Relaxed surfaces of ErScNi (Pnma)

Miller indices refer to the conventional cell with roughly a = 6.6 Å, b = 4.6 Å, c = 8.1 Å. A slab's termination, or an adsorbate's site, needn't be the most stable one. Unless it was free, the lattice is the bulk crystal's, which may come from another functional.

A (001) slab (8 Er, 8 Ni and 8 Sc atoms), relaxed in r2SCAN:
24
Lattice="4.5817 0 0 0 6.6199 0 0 0 30.1301" pbc="T T F"
Er 3.436 0.312 7.671
Sc 1.145 4.153 8.306
Ni 1.145 1.758 8.608
Ni 3.436 5.068 9.568
Sc 3.436 2.542 9.813
Er 1.145 0.056 10.385
Er 1.145 3.354 11.726
Ni 3.436 1.55 12.331
Sc 3.436 5.589 12.37
Sc 1.145 0.778 13.699
Ni 1.145 4.884 13.824
Er 3.436 3.053 14.442
Er 3.436 6.363 15.688
Ni 1.145 1.575 16.306
Sc 1.145 4.088 16.431
Sc 3.436 2.279 17.76
Ni 3.436 4.86 17.8
Er 1.145 0.044 18.404
Er 1.145 3.366 19.746
Sc 3.436 5.852 20.317
Ni 3.436 1.758 20.562
Ni 1.145 5.068 21.522
Sc 1.145 0.843 21.825
Er 3.436 3.622 22.46

A (010) slab (12 Er, 12 Ni and 12 Sc atoms), relaxed in r2SCAN:
36
Lattice="6.6199 0 0 0 8.0554 0 0 0 26.7341" pbc="T T F"
Sc 2.521 0.802 7.506
Sc 5.83 3.226 7.506
Er 3.07 5.403 7.735
Er 6.38 6.68 7.735
Ni 4.941 0.9 8.101
Ni 1.631 3.128 8.101
Ni 5.041 4.901 9.535
Ni 1.731 7.182 9.535
Er 0.265 1.356 9.888
Er 3.575 2.672 9.888
Sc 0.876 4.656 9.958
Sc 4.186 7.427 9.958
Sc 2.436 0.682 12.242
Sc 5.746 3.346 12.242
Er 3.162 5.394 12.235
Er 6.472 6.689 12.235
Ni 4.954 0.773 12.343
Ni 1.644 3.255 12.343
Ni 4.976 4.801 14.392
Ni 1.666 7.282 14.392
Er 0.148 1.366 14.499
Er 3.458 2.662 14.499
Sc 0.874 4.71 14.492
Sc 4.184 7.374 14.492
Sc 2.434 0.629 16.776
Sc 5.744 3.399 16.776
Er 3.045 5.384 16.846
Er 6.355 6.699 16.846
Ni 4.889 0.873 17.199
Ni 1.579 3.155 17.199
Ni 4.989 4.927 18.633
Ni 1.679 7.156 18.633
Er 0.24 1.375 18.999
Er 3.549 2.652 18.999
Sc 0.789 4.83 19.228
Sc 4.099 7.253 19.228

A (101) slab (12 Er, 12 Ni and 12 Sc atoms), relaxed in r2SCAN:
36
Lattice="4.5817 0 0 0 10.4265 0 0 0 29.0836" pbc="T T F"
Er 3.436 9.915 7.66
Er 1.145 5.258 8.032
Sc 3.436 2.603 8.146
Ni 1.145 7.926 8.17
Ni 1.145 1.167 8.502
Sc 3.436 7.203 9.328
Ni 3.436 4.514 9.77
Sc 1.145 9.454 9.978
Sc 1.145 2.974 10.311
Er 3.436 0.932 11.036
Er 1.145 6.316 11.284
Ni 3.436 8.737 11.348
Er 3.436 3.974 12.55
Ni 1.145 1.651 12.737
Er 1.145 9.452 13.126
Sc 3.436 7.197 13.435
Ni 1.145 5.645 13.774
Sc 3.436 1.038 14.317
Sc 1.145 3.165 14.766
Ni 3.436 8.984 15.31
Sc 1.145 7.432 15.648
Er 3.436 5.177 15.957
Ni 3.436 2.552 16.347
Er 1.145 0.229 16.534
Ni 1.145 5.893 17.736
Er 3.436 8.313 17.8
Er 1.145 3.271 18.048
Sc 3.436 1.229 18.773
Sc 3.436 5.175 19.106
Ni 1.145 10.115 19.314
Sc 1.145 7.427 19.756
Ni 3.436 3.036 20.582
Sc 1.145 1.6 20.937
Ni 3.436 6.703 20.914
Er 3.436 9.372 21.052
Er 1.145 4.714 21.423

A (210) slab (16 Er, 16 Ni and 16 Sc atoms), relaxed in r2SCAN:
48
Lattice="8.0554 0 0 0 11.3044 0 0 0 24.6999" pbc="T T F"
Ni 1.084 0.293 7.922
Er 2.448 3.044 7.887
Ni 2.944 5.946 7.922
Er 1.579 8.696 7.887
Sc 0.301 5.63 8.116
Sc 3.727 11.282 8.116
Sc 7.196 2.26 8.245
Sc 4.887 7.913 8.245
Er 5.231 4.808 9.098
Er 6.852 10.46 9.098
Ni 4.665 2.124 9.151
Ni 7.418 7.776 9.151
Ni 0.644 3.85 9.863
Ni 3.384 9.502 9.863
Er 1.468 0.839 10.37
Er 2.559 6.491 10.37
Sc 4.71 0.465 11.096
Sc 3.217 3.325 11.07
Sc 7.373 6.117 11.096
Sc 0.811 8.977 11.07
Er 6.799 2.829 11.392
Er 5.285 8.481 11.392
Ni 4.749 5.614 11.671
Ni 7.335 11.267 11.671
Ni 3.307 1.813 13.029
Ni 0.721 7.465 13.029
Er 1.257 4.599 13.308
Er 2.771 10.251 13.308
Sc 0.682 1.31 13.604
Sc 4.839 4.103 13.63
Sc 3.346 6.963 13.604
Sc 7.244 9.755 13.63
Er 5.496 0.937 14.33
Er 6.587 6.589 14.33
Ni 7.412 3.578 14.837
Ni 4.672 9.23 14.837
Ni 3.39 5.304 15.549
Ni 0.638 10.956 15.549
Er 2.825 2.62 15.602
Er 1.203 8.272 15.602
Sc 0.859 5.167 16.455
Sc 3.168 10.82 16.455
Sc 7.755 1.798 16.584
Sc 4.328 7.45 16.584
Ni 5.112 1.482 16.778
Er 5.607 4.384 16.813
Ni 6.971 7.134 16.778
Er 6.476 10.036 16.813

A (112) slab (16 Er, 16 Ni and 16 Sc atoms), relaxed in r2SCAN:
48
Lattice="8.0507 0 0 -2.8359 11.03 0 0 0 25.2588" pbc="T T F"
Sc -0.406 5.221 7.853
Er 2.966 2.308 8.15
Ni 5.828 3.202 8.299
Er 1.862 7.465 8.321
Sc 5.395 8.639 8.323
Ni 0.84 0.244 8.391
Er 6.023 0.109 8.509
Er 4.539 5.375 8.963
Sc 0.114 10.05 8.963
Ni 1.703 4.548 9.131
Sc -0.061 2.443 9.308
Ni -0.812 7.37 9.363
Ni 3.229 8.698 10.091
Sc 5.105 2.672 10.592
Ni 3.226 0.785 10.727
Er -2.305 10.741 10.982
Er -0.719 5.041 11.064
Sc 2.446 6.07 11.159
Sc 5.234 7.579 11.27
Er 2.031 2.927 11.591
Er 0.326 8.429 11.576
Sc 2.499 10.772 11.732
Ni 7.263 1.93 11.838
Ni 4.557 5.008 12.03
Ni 0.657 6.022 13.229
Ni -2.048 9.1 13.421
Sc 2.716 0.258 13.526
Er 4.889 2.601 13.683
Er 3.183 8.103 13.668
Sc -0.019 3.451 13.989
Sc 2.768 4.96 14.1
Er 5.934 5.989 14.195
Er 7.52 0.289 14.277
Ni 1.989 10.245 14.532
Sc 0.11 8.358 14.667
Ni 1.986 2.332 15.168
Ni 6.027 3.66 15.896
Sc 5.275 8.587 15.95
Ni 3.512 6.482 16.128
Sc 5.101 0.98 16.296
Er 0.675 5.655 16.296
Er -0.808 10.921 16.75
Sc -0.18 2.391 16.936
Er 3.353 3.565 16.938
Ni 4.375 10.786 16.868
Ni -0.613 7.829 16.959
Er 2.249 8.722 17.108
Sc 5.621 5.809 17.406

A (201) slab (16 Er, 16 Ni and 16 Sc atoms), relaxed in r2SCAN with the first 16 atoms held:
48
Lattice="4.5817 0 0 0 17.4179 0 0 0 26.9299" pbc="T T F"
Er 1.145 6.317 11.538
Ni 1.145 1.321 11.67
Ni 3.436 8.646 12.199
Er 3.436 3.65 12.33
Er 3.436 11.193 12.809
Sc 3.436 0.314 12.88
Sc 1.145 13.432 13.014
Ni 3.436 14.999 13.167
Ni 1.145 4.934 13.763
Sc 3.436 6.502 13.915
Sc 1.145 2.202 14.05
Er 1.145 8.741 14.121
Er 1.145 16.283 14.6
Ni 1.145 11.288 14.731
Ni 3.436 1.195 15.26
Er 3.436 13.617 15.392
Sc 3.436 3.261 7.733
Sc 1.145 17.092 7.692
Er 1.145 6.026 8.163
Ni 1.145 1.9 8.367
Er 1.145 13.977 8.478
Ni 1.145 8.635 8.91
Ni 3.436 15.795 8.951
Er 3.436 11.028 9.254
Ni 3.436 5.017 9.629
Er 3.436 0.989 9.768
Sc 3.436 7.728 9.836
Sc 1.145 3.472 10.092
Ni 1.145 12.368 10.532
Sc 3.436 13.915 10.833
Er 1.145 16.179 10.966
Sc 1.145 9.663 11.092
Sc 3.436 10.271 15.838
Er 3.436 3.755 15.964
Sc 1.145 6.019 16.097
Ni 3.436 7.566 16.398
Sc 3.436 16.462 16.838
Sc 1.145 12.205 17.094
Er 1.145 1.527 17.162
Ni 1.145 14.917 17.301
Er 1.145 8.906 17.675
Ni 1.145 4.139 17.979
Ni 3.436 11.299 18.02
Er 3.436 5.957 18.452
Ni 3.436 0.616 18.563
Er 3.436 13.908 18.767
Sc 3.436 2.842 19.238
Sc 1.145 16.673 19.197

A (012) slab (16 Er, 16 Ni and 16 Sc atoms), relaxed in r2SCAN:
48
Lattice="6.6199 0 0 0 12.2006 0 0 0 26.4332" pbc="T T F"
Sc 1.719 8.231 7.744
Er 3.757 11.243 7.732
Sc 4.228 6.024 8.222
Er 3.173 2.595 8.375
Ni 4.062 8.697 8.398
Ni 1.849 5.562 8.463
Sc 0.835 0.184 8.893
Er 6.565 3.368 9.079
Ni 5.038 0.587 9.41
Ni 1.887 9.917 9.496
Sc 5.861 9.83 9.738
Er 0.142 6.794 10.046
Sc 2.565 4.773 10.741
Ni 5.035 4.845 10.669
Ni 1.738 2.039 10.78
Er 3.406 7.801 10.774
Er 3.237 11.376 11.105
Sc 4.279 2.246 11.259
Er 6.477 12.157 12.017
Sc 0.951 9.144 12.313
Ni 5.095 9.177 12.292
Er 0.248 3.531 12.585
Ni 1.643 6.451 12.742
Sc 5.685 6.553 12.864
Sc 2.375 1.268 13.569
Ni 4.953 1.37 13.691
Er 3.558 4.29 13.848
Ni 1.785 10.845 14.142
Sc 4.261 10.878 14.12
Er 3.167 7.865 14.416
Sc 0.969 5.575 15.174
Er 6.547 8.646 15.328
Er 0.096 0.02 15.659
Sc 5.875 3.048 15.692
Ni 5.048 5.782 15.653
Ni 1.725 2.976 15.764
Er 3.452 1.026 16.387
Sc 2.551 10.192 16.696
Ni 5.197 10.104 16.937
Ni 1.728 7.234 17.024
Er 3.255 4.452 17.354
Sc 4.145 7.637 17.54
Ni 5.159 2.259 17.971
Ni 0.753 11.325 18.035
Er 6.483 5.226 18.058
Sc 0.918 1.797 18.211
Er 0.447 8.778 18.702
Sc 5.029 11.79 18.69

A (102) slab (12 Er, 12 Ni and 12 Sc atoms), relaxed in r2SCAN with the first 14 atoms held:
36
Lattice="4.5817 0 0 0 15.4978 0 0 0 25.2254" pbc="T T F"
Er 1.145 14.899 10.704
Sc 1.145 3.935 11.081
Sc 3.436 1.72 11.257
Er 3.436 6.254 11.635
Sc 3.436 12.974 11.865
Er 3.436 9.737 12.278
Ni 3.436 3.841 12.653
Ni 1.145 11.621 12.671
Ni 1.145 7.47 13.127
Ni 3.436 15.187 13.108
Er 1.145 1.573 13.501
Sc 1.145 13.835 13.914
Er 1.145 5.056 14.145
Sc 1.145 9.591 14.522
Sc 1.145 13.542 7.8
Sc 3.436 11.201 7.981
Er 3.436 0.57 8.304
Sc 3.436 7.254 8.459
Er 3.436 4.022 8.859
Ni 3.436 13.524 9.114
Ni 1.145 5.836 9.274
Ni 1.145 1.85 9.609
Ni 3.436 9.357 9.792
Er 1.145 11.3 10.128
Sc 1.145 8.074 10.448
Sc 3.436 7.334 14.676
Er 3.436 11.918 15.155
Sc 3.436 3.159 15.277
Er 3.436 15.351 15.885
Ni 1.145 1.95 15.961
Ni 3.436 9.44 16.202
Ni 1.145 13.162 16.252
Ni 3.436 5.424 16.456
Er 1.145 7.319 16.9
Sc 1.145 4.08 17.293
Er 1.145 10.786 17.456
